Relaxed structures from a DFT study of Al vacancy in Cu3Al (Pmmn)

They can include metastable forms and reference structures, such as a clean host or a free molecule. Learned potentials proposed many of the starting structures, and made any amorphous part.

A periodic cell (Al31Cu96), relaxed in r2SCAN:
127
Lattice="8.3747 0 8.9542 8.3747 0 -8.9542 8.3747 10.2772 0" pbc="T T T"
Al 14.654 7.716 -7.451
Cu 10.497 2.56 -7.439
Cu 8.376 2.546 -5.981
Cu 12.55 2.55 -5.981
Al 12.563 5.124 -5.982
Cu 12.558 7.702 -5.97
Cu 16.756 7.727 -5.978
Cu 16.76 10.249 -5.96
Cu 6.276 1.282 -5.209
Cu 10.454 1.27 -5.247
Cu 10.468 3.844 -5.231
Cu 14.652 3.85 -5.21
Cu 10.467 6.414 -5.205
Cu 14.662 6.419 -5.215
Cu 14.655 9.001 -5.215
Cu 18.833 9.001 -5.196
Cu 8.378 1.27 -3.769
Cu 12.557 1.286 -3.759
Cu 8.378 3.84 -3.754
Cu 12.563 6.424 -3.752
Cu 12.56 3.844 -3.75
Cu 16.754 6.425 -3.745
Cu 12.557 8.986 -3.746
Cu 16.75 8.989 -3.749
Cu 10.465 0.003 -3.009
Al 6.284 2.567 -2.976
Al 10.469 2.568 -2.984
Al 14.658 2.566 -2.966
Cu 10.469 5.134 -2.996
Cu 14.656 5.138 -2.988
Al 10.467 7.706 -2.98
Al 14.655 7.709 -2.982
Al 18.845 7.703 -2.964
Cu 14.659 10.276 -2.999
Al 4.189 0 -1.5
Al 12.568 0.003 -1.509
Cu 16.761 2.537 -1.467
Cu 4.181 2.569 -1.483
Cu 8.382 2.567 -1.501
Cu 12.566 2.57 -1.489
Al 8.375 5.138 -1.508
Al 12.562 5.143 -1.507
Al 16.749 5.118 -1.494
Cu 8.379 7.704 -1.482
Cu 12.556 7.714 -1.495
Cu 16.754 7.697 -1.49
Cu 20.937 7.705 -1.492
Al 16.753 10.274 -1.505
Cu 2.108 1.276 -0.729
Cu 6.287 1.28 -0.74
Cu 10.472 1.28 -0.745
Cu 14.685 1.277 -0.707
Cu 18.846 3.834 -0.712
Cu 6.282 3.855 -0.733
Cu 10.467 3.869 -0.738
Cu 14.655 3.857 -0.728
Cu 6.285 6.422 -0.73
Cu 10.469 6.433 -0.723
Cu 14.652 6.422 -0.738
Cu 18.843 6.4 -0.727
Cu 10.469 9.015 -0.721
Cu 14.665 8.997 -0.746
Cu 18.846 8.995 -0.738
Cu 23.026 8.997 -0.739
Cu 4.169 1.293 0.73
Cu 8.378 1.29 0.728
Cu 12.563 1.288 0.731
Cu 4.181 3.841 0.736
Cu 16.752 3.827 0.745
Cu 8.379 3.852 0.729
Cu 12.544 3.865 0.73
Cu 8.38 6.426 0.73
Cu 12.555 6.442 0.728
Cu 16.751 6.418 0.733
Cu 20.936 6.423 0.733
Cu 8.377 8.988 0.738
Cu 12.562 8.999 0.716
Cu 16.751 8.986 0.728
Cu 20.942 8.991 0.73
Al 16.885 1.239 0.831
Cu 6.274 0.004 1.481
Cu 10.469 0.001 1.481
Cu 14.684 0.014 1.502
Al 6.288 2.57 1.503
Al 10.466 2.577 1.495
Al 14.597 2.599 1.523
Cu 6.284 5.138 1.489
Cu 14.652 5.147 1.488
Cu 18.842 5.129 1.499
Cu 10.465 5.159 1.497
Al 14.661 7.711 1.496
Al 18.842 7.7 1.495
Al 10.466 7.79 1.509
Al 4.152 0.007 2.93
Al 12.56 0 2.972
Cu 8.382 2.572 2.985
Cu 12.539 2.577 3
Al 8.371 5.144 2.975
Al 16.744 5.124 2.973
Al 12.561 5.151 2.974
Cu 12.547 7.739 2.969
Cu 16.752 7.7 2.979
Al 16.747 10.276 2.965
Cu 6.283 1.277 3.742
Cu 10.465 1.279 3.734
Cu 10.464 3.874 3.746
Cu 14.654 3.863 3.749
Cu 10.465 6.431 3.738
Cu 14.646 6.429 3.738
Cu 14.655 9.005 3.737
Cu 18.843 8.993 3.731
Cu 8.38 1.289 5.207
Cu 12.559 1.291 5.215
Cu 8.371 3.845 5.213
Cu 12.562 3.854 5.214
Cu 12.557 6.435 5.201
Cu 16.746 6.423 5.204
Cu 12.563 8.995 5.199
Cu 16.755 8.977 5.193
Cu 6.278 0.003 5.963
Cu 10.478 0.001 5.955
Al 10.467 2.574 5.963
Cu 10.467 5.135 5.974
Cu 14.655 5.14 5.966
Al 14.656 7.709 5.976
Al 16.758 10.24 7.399
Al 12.562 5.138 7.453

A periodic cell (Al31Cu96), relaxed in r2SCAN:
127
Lattice="8.3747 0 8.9542 8.3747 0 -8.9542 8.3747 10.2772 0" pbc="T T T"
Cu 10.473 2.62 -7.461
Al 14.649 7.705 -7.452
Cu 8.391 2.533 -6.007
Cu 12.571 2.571 -5.963
Al 12.559 5.132 -5.985
Cu 12.56 7.711 -5.973
Cu 16.744 7.717 -5.978
Cu 16.724 10.274 -5.972
Cu 18.835 9.018 -5.251
Cu 6.293 1.273 -5.236
Cu 10.465 1.276 -5.249
Cu 10.467 3.846 -5.236
Cu 14.66 3.863 -5.207
Cu 10.47 6.422 -5.206
Cu 14.655 6.419 -5.207
Cu 14.661 8.999 -5.217
Cu 8.377 1.273 -3.771
Cu 8.377 3.835 -3.752
Cu 16.747 6.439 -3.751
Cu 16.748 8.998 -3.754
Cu 12.566 1.296 -3.74
Cu 12.561 3.856 -3.744
Cu 12.559 6.431 -3.742
Cu 12.558 8.988 -3.747
Cu 6.286 0 -3.003
Cu 10.463 0.002 -3.016
Al 6.286 2.56 -2.987
Al 10.466 2.562 -2.992
Al 14.656 2.575 -2.97
Cu 10.469 5.13 -3.001
Cu 14.66 5.141 -2.98
Al 10.464 7.712 -2.964
Al 14.649 7.712 -2.974
Al 18.843 7.718 -2.986
Al 4.188 0.005 -1.504
Cu 4.195 2.579 -1.488
Cu 8.376 2.559 -1.5
Cu 12.555 2.572 -1.491
Cu 16.749 2.566 -1.468
Al 8.374 5.136 -1.513
Al 12.568 5.14 -1.497
Al 16.75 5.134 -1.5
Cu 8.376 7.71 -1.481
Cu 12.548 7.72 -1.479
Cu 16.748 7.705 -1.497
Cu 20.942 7.712 -1.495
Al 16.747 10.274 -1.506
Al 20.934 10.275 -1.508
Cu 2.093 1.344 -0.751
Cu 6.275 1.278 -0.734
Cu 10.469 1.274 -0.741
Cu 14.663 1.279 -0.733
Cu 14.667 3.841 -0.722
Cu 6.288 3.858 -0.737
Cu 10.465 3.854 -0.745
Cu 18.839 3.863 -0.729
Cu 6.281 6.421 -0.732
Cu 10.466 6.416 -0.738
Cu 14.656 6.417 -0.732
Cu 18.843 6.423 -0.739
Cu 10.45 9.027 -0.702
Cu 14.649 8.996 -0.733
Cu 18.838 8.996 -0.739
Cu 23.039 9.009 -0.727
Cu 4.16 1.295 0.744
Cu 8.374 1.284 0.732
Cu 12.574 1.281 0.73
Cu 4.191 3.849 0.73
Cu 8.377 3.834 0.729
Cu 12.562 3.842 0.737
Cu 16.761 3.824 0.728
Cu 8.37 6.393 0.718
Cu 12.569 6.427 0.73
Cu 16.75 6.434 0.729
Cu 20.931 6.426 0.729
Cu 16.744 8.988 0.729
Cu 20.931 8.984 0.725
Cu 8.36 8.958 0.756
Cu 12.536 9.004 0.757
Al 1.924 0.15 1.436
Cu 6.277 0.001 1.489
Al 14.686 2.535 1.485
Al 6.285 2.569 1.504
Al 10.472 2.56 1.498
Cu 6.284 5.136 1.492
Cu 10.468 5.123 1.484
Cu 14.662 5.123 1.486
Cu 18.838 5.136 1.485
Al 10.466 7.663 1.494
Al 14.654 7.702 1.503
Al 18.838 7.705 1.502
Cu 18.842 10.275 1.49
Cu 23.056 10.274 1.49
Al 4.232 0.007 3.002
Cu 8.381 2.567 2.991
Cu 12.558 2.567 2.986
Al 8.377 5.146 2.969
Al 12.564 5.139 2.97
Al 16.755 5.112 2.96
Cu 12.562 7.712 2.986
Cu 16.752 7.696 2.983
Al 16.751 10.269 2.978
Al 20.932 10.276 2.971
Cu 10.463 1.276 3.749
Cu 14.664 3.842 3.728
Cu 10.468 3.868 3.737
Cu 10.466 6.43 3.739
Cu 14.658 6.406 3.741
Cu 14.673 8.984 3.748
Cu 6.302 1.284 3.752
Cu 18.838 8.997 3.753
Cu 8.378 1.289 5.231
Cu 12.562 1.29 5.208
Cu 8.373 3.86 5.202
Cu 12.567 3.851 5.205
Cu 12.564 6.428 5.208
Cu 16.752 6.419 5.197
Cu 12.564 8.985 5.206
Cu 16.753 8.987 5.225
Cu 10.466 0.01 5.988
Al 10.469 2.59 5.964
Cu 10.464 5.149 5.961
Cu 14.659 5.129 5.96
Al 14.663 7.7 5.981
Cu 14.661 10.276 5.969
Al 12.562 5.14 7.448
Al 8.376 0.02 7.508

A periodic cell (Al31Cu96), relaxed in r2SCAN:
127
Lattice="8.3747 0 8.9542 8.3747 0 -8.9542 8.3747 10.2772 0" pbc="T T T"
Cu 10.463 2.572 -7.482
Al 14.658 7.716 -7.449
Cu 12.53 2.52 -5.993
Cu 8.364 2.556 -6.004
Al 12.561 5.115 -5.981
Cu 12.558 7.7 -5.967
Cu 16.762 7.73 -5.983
Cu 16.737 10.255 -6.003
Al 10.395 1.245 -5.333
Cu 6.284 1.273 -5.219
Cu 10.463 3.836 -5.233
Cu 14.645 3.844 -5.214
Cu 10.47 6.412 -5.207
Cu 14.66 6.417 -5.217
Cu 14.657 8.996 -5.217
Cu 18.85 9.007 -5.219
Cu 8.37 1.285 -3.761
Cu 12.541 1.285 -3.766
Cu 8.375 3.846 -3.753
Cu 12.555 3.841 -3.754
Cu 12.565 6.424 -3.751
Cu 16.756 6.434 -3.752
Cu 16.752 9.002 -3.764
Cu 12.558 8.988 -3.743
Cu 10.461 0.022 -3.008
Al 6.279 2.569 -2.977
Al 14.652 2.567 -2.972
Cu 10.467 5.14 -2.999
Cu 14.653 5.137 -2.993
Al 10.469 7.705 -2.98
Al 14.662 7.707 -2.984
Al 18.845 7.718 -2.975
Cu 14.661 10.276 -3
Al 10.465 2.594 -2.928
Al 4.185 0.003 -1.498
Cu 4.179 2.565 -1.478
Cu 8.372 2.572 -1.488
Cu 12.562 2.57 -1.484
Cu 16.757 2.563 -1.468
Al 8.376 5.143 -1.508
Al 12.561 5.139 -1.508
Al 16.745 5.135 -1.506
Cu 8.381 7.72 -1.479
Cu 12.562 7.71 -1.499
Cu 16.757 7.704 -1.497
Cu 20.935 7.7 -1.489
Al 16.755 10.276 -1.502
Al 20.931 10.275 -1.512
Cu 2.094 1.284 -0.702
Cu 6.288 1.279 -0.744
Cu 10.467 1.281 -0.726
Cu 14.652 1.277 -0.734
Cu 18.843 3.845 -0.724
Cu 6.282 3.858 -0.73
Cu 10.466 3.877 -0.72
Cu 14.655 3.856 -0.731
Cu 6.288 6.424 -0.726
Cu 10.47 6.435 -0.726
Cu 14.654 6.42 -0.734
Cu 18.843 6.409 -0.733
Cu 10.472 9.017 -0.719
Cu 14.671 8.992 -0.75
Cu 18.843 8.997 -0.735
Cu 23.026 8.999 -0.735
Cu 4.173 1.276 0.731
Cu 8.378 1.292 0.734
Cu 12.557 1.285 0.734
Cu 4.179 3.83 0.738
Cu 16.757 3.842 0.73
Cu 8.379 3.855 0.739
Cu 12.554 3.854 0.737
Cu 8.383 6.431 0.728
Cu 12.56 6.431 0.729
Cu 16.753 6.42 0.731
Cu 20.936 6.418 0.736
Cu 8.383 9.001 0.742
Cu 12.576 8.981 0.704
Cu 16.755 8.981 0.73
Cu 20.934 8.984 0.73
Cu 16.773 1.279 0.758
Cu 10.466 0 1.491
Cu 14.663 0 1.49
Al 6.286 2.567 1.501
Al 10.466 2.578 1.508
Al 14.644 2.559 1.496
Cu 6.284 5.138 1.49
Cu 14.657 5.13 1.488
Cu 18.843 5.131 1.495
Cu 10.466 5.162 1.5
Al 14.665 7.702 1.502
Al 18.844 7.702 1.501
Al 10.474 7.793 1.504
Cu 14.676 10.274 1.468
Al 12.626 10.222 2.92
Cu 8.377 2.571 2.993
Cu 12.555 2.568 2.992
Al 8.373 5.147 2.979
Al 12.561 5.14 2.977
Al 16.748 5.127 2.974
Cu 12.555 7.71 2.971
Cu 16.759 7.702 2.987
Al 16.751 10.276 2.977
Al 20.934 10.274 2.973
Cu 6.286 1.273 3.746
Cu 10.466 1.28 3.744
Cu 10.466 3.869 3.749
Cu 14.656 3.851 3.74
Cu 10.467 6.429 3.738
Cu 14.652 6.417 3.743
Cu 18.843 8.996 3.741
Cu 14.681 8.986 3.751
Cu 8.376 1.29 5.223
Cu 12.559 1.289 5.216
Cu 8.369 3.849 5.213
Cu 12.562 3.849 5.214
Cu 12.558 6.428 5.208
Cu 16.747 6.429 5.206
Cu 12.57 8.984 5.203
Cu 16.758 8.991 5.223
Cu 6.278 -0.001 5.967
Cu 10.469 0.004 5.973
Al 10.466 2.572 5.973
Cu 10.468 5.139 5.972
Cu 14.658 5.137 5.967
Al 14.658 7.704 5.984
Al 8.38 0.006 7.47
Al 12.567 5.133 7.457

A periodic cell (Al31Cu96), relaxed in r2SCAN:
127
Lattice="8.3747 0 8.9542 8.3747 0 -8.9542 8.3747 10.2772 0" pbc="T T T"
Al 10.479 2.579 -7.526
Al 14.651 7.71 -7.452
Cu 8.395 2.541 -5.987
Cu 12.554 2.509 -5.994
Al 12.557 5.121 -5.985
Cu 12.558 7.704 -5.963
Cu 16.734 7.705 -5.98
Cu 16.753 10.257 -5.996
Al 10.529 1.142 -5.239
Cu 6.305 1.273 -5.218
Cu 10.475 3.801 -5.217
Cu 14.645 3.845 -5.21
Cu 10.471 6.399 -5.211
Cu 14.648 6.409 -5.208
Cu 14.666 8.998 -5.217
Cu 18.834 8.952 -5.232
Cu 8.388 1.286 -3.759
Cu 8.38 3.838 -3.752
Cu 12.563 3.834 -3.758
Cu 16.75 6.444 -3.751
Cu 16.742 9.004 -3.752
Cu 12.565 1.293 -3.742
Cu 12.563 6.413 -3.75
Cu 12.564 8.984 -3.743
Cu 6.286 0.005 -2.999
Cu 10.479 0.007 -2.995
Al 6.281 2.575 -2.979
Al 14.657 2.569 -2.974
Cu 10.468 5.131 -2.998
Cu 14.655 5.137 -2.984
Al 10.471 7.697 -2.985
Al 14.655 7.708 -2.979
Al 18.846 7.724 -2.984
Al 10.47 2.591 -2.908
Al 4.188 0 -1.502
Al 8.376 0.002 -1.498
Al 12.566 0.003 -1.497
Cu 4.188 2.577 -1.497
Cu 8.362 2.564 -1.482
Cu 12.573 2.571 -1.468
Cu 16.753 2.571 -1.487
Al 8.376 5.131 -1.509
Al 12.561 5.13 -1.51
Al 16.747 5.146 -1.508
Cu 8.373 7.707 -1.487
Cu 12.563 7.703 -1.496
Cu 16.744 7.713 -1.49
Cu 20.938 7.714 -1.483
Cu 18.849 3.875 -0.752
Cu 2.096 1.27 -0.745
Cu 6.274 1.278 -0.731
Cu 10.473 1.276 -0.723
Cu 14.658 1.279 -0.736
Cu 6.277 3.862 -0.729
Cu 10.466 3.866 -0.707
Cu 14.66 3.861 -0.726
Cu 6.283 6.423 -0.732
Cu 10.472 6.418 -0.736
Cu 14.651 6.423 -0.728
Cu 18.841 6.428 -0.737
Cu 10.47 8.994 -0.739
Cu 14.652 9.003 -0.733
Cu 18.846 9.001 -0.74
Cu 23.027 9.001 -0.738
Cu 4.188 1.276 0.742
Cu 8.375 1.287 0.738
Cu 12.565 1.288 0.746
Cu 16.742 1.285 0.734
Cu 8.368 3.842 0.741
Cu 4.195 3.858 0.72
Cu 12.566 3.856 0.742
Cu 16.749 3.857 0.725
Cu 8.375 6.418 0.726
Cu 12.563 6.426 0.727
Cu 16.745 6.433 0.738
Cu 20.938 6.425 0.735
Cu 8.366 8.98 0.737
Cu 12.563 8.993 0.743
Cu 16.753 8.986 0.735
Cu 20.934 8.988 0.74
Cu 6.248 -0.001 1.506
Cu 14.665 0 1.496
Al 6.272 2.554 1.505
Al 10.471 2.574 1.512
Al 14.659 2.568 1.503
Cu 6.282 5.135 1.498
Cu 10.465 5.146 1.498
Cu 14.66 5.144 1.498
Cu 18.842 5.134 1.493
Al 10.473 7.721 1.497
Al 14.649 7.724 1.507
Al 18.845 7.702 1.502
Cu 10.477 10.269 1.485
Cu 18.84 10.276 1.493
Al 8.363 0 2.976
Al 12.561 0 2.982
Cu 8.372 2.568 2.989
Cu 12.569 2.569 2.993
Al 8.373 5.139 2.981
Al 16.755 5.125 2.98
Al 12.565 5.152 2.971
Cu 16.755 7.705 2.989
Cu 12.564 7.759 2.973
Cu 6.248 1.267 3.74
Cu 10.464 1.282 3.744
Cu 10.472 3.864 3.749
Cu 14.662 3.859 3.746
Cu 10.472 6.42 3.736
Cu 14.654 6.429 3.741
Cu 14.634 9.006 3.736
Cu 18.838 8.995 3.74
Cu 8.375 1.291 5.213
Cu 12.567 1.295 5.21
Cu 8.372 3.853 5.208
Cu 12.565 3.87 5.202
Cu 16.744 6.427 5.207
Cu 12.563 6.459 5.192
Cu 12.557 9.029 5.176
Cu 16.749 8.988 5.214
Cu 6.269 0.003 5.948
Al 10.473 2.577 5.974
Cu 14.659 5.146 5.966
Cu 10.468 5.154 5.961
Al 14.646 7.721 5.972
Cu 18.847 10.275 5.959
Al 12.566 5.152 7.437
Al 8.373 -0.001 7.451

A periodic cell (Al31Cu96), relaxed in r2SCAN:
127
Lattice="8.3747 0 8.9542 8.3747 0 -8.9542 8.3747 10.2772 0" pbc="T T T"
Al 10.469 2.577 -7.544
Al 14.653 7.715 -7.449
Cu 8.409 2.518 -6.004
Cu 12.527 2.518 -6.003
Al 12.558 5.117 -5.98
Cu 12.557 7.701 -5.962
Cu 16.753 7.724 -5.984
Cu 16.752 10.244 -6.004
Al 10.468 1.157 -5.257
Cu 6.297 1.27 -5.217
Cu 10.469 3.821 -5.218
Cu 14.64 3.845 -5.214
Cu 10.469 6.404 -5.21
Cu 14.655 6.417 -5.212
Cu 14.659 8.995 -5.214
Cu 18.843 8.96 -5.205
Cu 8.382 1.28 -3.758
Cu 12.554 1.281 -3.758
Cu 8.38 3.836 -3.757
Cu 12.556 3.837 -3.757
Cu 16.751 6.44 -3.754
Cu 16.749 9.002 -3.755
Cu 12.564 6.422 -3.747
Cu 12.561 8.986 -3.738
Cu 6.287 0 -2.998
Cu 10.468 0.009 -2.982
Al 6.282 2.567 -2.976
Al 14.655 2.568 -2.976
Cu 10.469 5.141 -2.989
Cu 14.652 5.136 -2.99
Al 10.469 7.703 -2.987
Al 14.658 7.707 -2.977
Al 18.843 7.711 -2.967
Al 10.468 2.594 -2.913
Al 4.186 0 -1.499
Al 8.374 0.003 -1.495
Al 12.563 0.003 -1.495
Cu 4.183 2.567 -1.486
Cu 8.369 2.569 -1.483
Cu 12.567 2.569 -1.483
Cu 16.754 2.567 -1.486
Al 8.376 5.136 -1.508
Al 12.562 5.136 -1.508
Al 16.743 5.146 -1.514
Cu 8.378 7.713 -1.484
Cu 12.56 7.713 -1.484
Cu 16.749 7.711 -1.489
Cu 20.938 7.711 -1.489
Cu 18.843 3.873 -0.756
Cu 2.094 1.268 -0.743
Cu 6.28 1.279 -0.736
Cu 10.468 1.283 -0.717
Cu 14.657 1.279 -0.736
Cu 6.28 3.857 -0.73
Cu 10.469 3.879 -0.71
Cu 14.657 3.857 -0.73
Cu 6.287 6.423 -0.728
Cu 10.469 6.438 -0.724
Cu 14.651 6.423 -0.728
Cu 18.844 6.42 -0.734
Cu 10.469 9.015 -0.721
Cu 14.662 8.999 -0.739
Cu 18.843 9 -0.732
Cu 23.026 8.999 -0.739
Cu 4.173 1.271 0.735
Cu 8.372 1.29 0.741
Cu 12.565 1.29 0.741
Cu 16.764 1.271 0.736
Cu 4.192 3.858 0.717
Cu 8.375 3.853 0.74
Cu 12.562 3.853 0.74
Cu 16.745 3.858 0.717
Cu 8.381 6.429 0.729
Cu 12.556 6.429 0.729
Cu 16.75 6.429 0.735
Cu 20.937 6.429 0.735
Cu 8.375 8.992 0.735
Cu 12.563 8.993 0.734
Cu 16.75 8.989 0.738
Cu 20.937 8.989 0.738
Cu 6.269 0.001 1.492
Cu 10.469 0.002 1.491
Cu 14.668 0.001 1.491
Al 6.277 2.563 1.501
Al 10.469 2.579 1.511
Al 14.66 2.563 1.501
Cu 6.281 5.139 1.494
Cu 14.657 5.139 1.495
Cu 18.843 5.138 1.493
Cu 10.469 5.162 1.502
Al 14.659 7.715 1.506
Al 18.844 7.707 1.503
Al 10.469 7.798 1.509
Cu 8.37 2.569 2.992
Cu 12.567 2.569 2.991
Al 8.37 5.144 2.979
Al 12.568 5.145 2.979
Al 16.754 5.117 2.974
Cu 12.559 7.725 2.971
Cu 16.755 7.701 2.992
Cu 12.56 10.245 2.95
Al 16.748 10.275 2.978
Al 20.939 10.276 2.978
Cu 6.266 1.27 3.737
Cu 10.469 1.283 3.738
Cu 14.672 3.845 3.74
Cu 10.469 3.866 3.746
Cu 10.469 6.421 3.735
Cu 14.657 6.417 3.743
Cu 14.652 8.995 3.741
Cu 18.843 8.996 3.738
Cu 8.375 1.29 5.214
Cu 12.562 1.29 5.214
Cu 8.369 3.854 5.205
Cu 12.569 3.854 5.205
Cu 12.561 6.441 5.2
Cu 16.748 6.422 5.208
Cu 12.564 9.002 5.199
Cu 16.751 8.986 5.216
Cu 6.276 0 5.957
Al 10.469 2.575 5.963
Cu 10.469 5.144 5.96
Cu 14.661 5.136 5.965
Al 14.655 7.707 5.977
Cu 18.843 10.276 5.959
Al 12.57 5.146 7.44
Al 8.377 0 7.456

A periodic cell (Al31Cu96), relaxed in r2SCAN:
127
Lattice="8.3747 0 8.9542 8.3747 0 -8.9542 8.3747 10.2772 0" pbc="T T T"
Cu 10.465 2.618 -7.469
Al 14.657 7.71 -7.448
Cu 8.36 0.003 -5.975
Cu 8.408 2.539 -5.983
Cu 12.541 2.559 -5.965
Al 12.562 5.127 -5.98
Cu 12.559 7.704 -5.972
Cu 16.757 7.727 -5.969
Cu 6.29 1.276 -5.215
Cu 10.47 3.846 -5.243
Cu 14.664 3.863 -5.21
Cu 10.47 6.438 -5.203
Cu 14.661 6.42 -5.212
Cu 14.658 9 -5.213
Cu 18.846 9.057 -5.245
Cu 8.387 1.266 -3.774
Cu 8.385 3.819 -3.764
Cu 12.553 3.833 -3.757
Cu 16.748 6.435 -3.752
Cu 16.759 9.01 -3.77
Cu 12.565 1.291 -3.736
Cu 12.562 6.423 -3.749
Cu 12.557 8.985 -3.743
Cu 10.47 0.009 -3.026
Al 10.468 2.545 -3.033
Al 6.28 2.56 -2.976
Al 14.662 2.574 -2.973
Cu 10.467 5.123 -3.014
Cu 14.65 5.136 -2.99
Al 10.469 7.704 -2.963
Al 14.658 7.708 -2.979
Al 18.842 7.721 -2.995
Cu 14.654 10.272 -2.996
Al 4.182 0.004 -1.491
Cu 4.181 2.568 -1.473
Cu 8.376 2.557 -1.505
Cu 12.56 2.567 -1.494
Cu 16.754 2.573 -1.483
Al 8.376 5.134 -1.518
Al 12.561 5.138 -1.509
Al 16.745 5.14 -1.51
Cu 8.379 7.712 -1.484
Cu 12.557 7.711 -1.488
Cu 16.754 7.708 -1.505
Cu 20.932 7.704 -1.498
Al 16.75 10.269 -1.513
Al 20.938 10.269 -1.509
Cu 10.467 1.272 -0.757
Cu 10.465 3.846 -0.76
Cu 2.09 1.319 -0.728
Cu 6.274 1.274 -0.733
Cu 14.652 1.279 -0.738
Cu 6.285 3.854 -0.733
Cu 14.656 3.857 -0.726
Cu 18.842 3.868 -0.743
Cu 6.283 6.418 -0.733
Cu 10.467 6.407 -0.738
Cu 14.657 6.419 -0.734
Cu 18.842 6.416 -0.736
Cu 10.467 9.005 -0.701
Cu 14.651 8.993 -0.735
Cu 18.841 8.988 -0.732
Cu 23.036 8.993 -0.731
Cu 8.378 1.284 0.721
Cu 12.554 1.284 0.726
Cu 16.731 1.321 0.746
Cu 4.181 3.842 0.739
Cu 8.38 3.844 0.724
Cu 12.552 3.847 0.729
Cu 16.757 3.856 0.731
Cu 8.369 6.417 0.719
Cu 12.569 6.427 0.728
Cu 16.752 6.424 0.729
Cu 20.935 6.425 0.731
Cu 16.748 8.98 0.725
Cu 20.936 8.982 0.726
Cu 4.165 1.292 0.773
Cu 8.377 8.988 0.755
Cu 12.545 8.995 0.756
Cu 14.658 0.002 1.49
Al 2.021 0.124 1.529
Al 6.288 2.568 1.503
Al 10.465 2.563 1.491
Al 14.643 2.566 1.508
Cu 6.281 5.132 1.492
Cu 10.467 5.122 1.479
Cu 14.656 5.131 1.495
Cu 18.845 5.135 1.496
Al 10.469 7.658 1.503
Al 14.655 7.704 1.504
Al 18.843 7.703 1.502
Cu 14.662 10.273 1.486
Cu 18.839 10.274 1.485
Al 4.246 0.01 3.035
Cu 8.379 2.568 2.983
Cu 12.555 2.563 2.989
Al 8.381 5.149 2.967
Al 12.557 5.139 2.973
Al 16.754 5.114 2.973
Cu 12.563 7.71 2.993
Cu 16.757 7.697 2.98
Al 16.749 10.274 2.97
Al 20.935 10.274 2.971
Cu 6.292 1.29 3.748
Cu 10.466 1.276 3.743
Cu 14.654 3.848 3.744
Cu 10.467 3.859 3.736
Cu 10.469 6.42 3.74
Cu 14.658 6.408 3.745
Cu 14.681 8.981 3.746
Cu 18.842 9.004 3.749
Cu 8.377 1.289 5.213
Cu 12.561 1.285 5.212
Cu 12.562 3.846 5.213
Cu 8.378 3.853 5.208
Cu 12.566 6.426 5.21
Cu 16.752 6.419 5.202
Cu 12.559 8.993 5.208
Cu 16.759 8.982 5.215
Cu 10.468 0.004 5.987
Al 10.469 2.578 5.965
Cu 10.469 5.15 5.958
Cu 14.664 5.127 5.963
Al 14.658 7.7 5.979
Cu 14.668 10.271 5.966
Al 8.377 0.006 7.463
Al 12.567 5.134 7.453
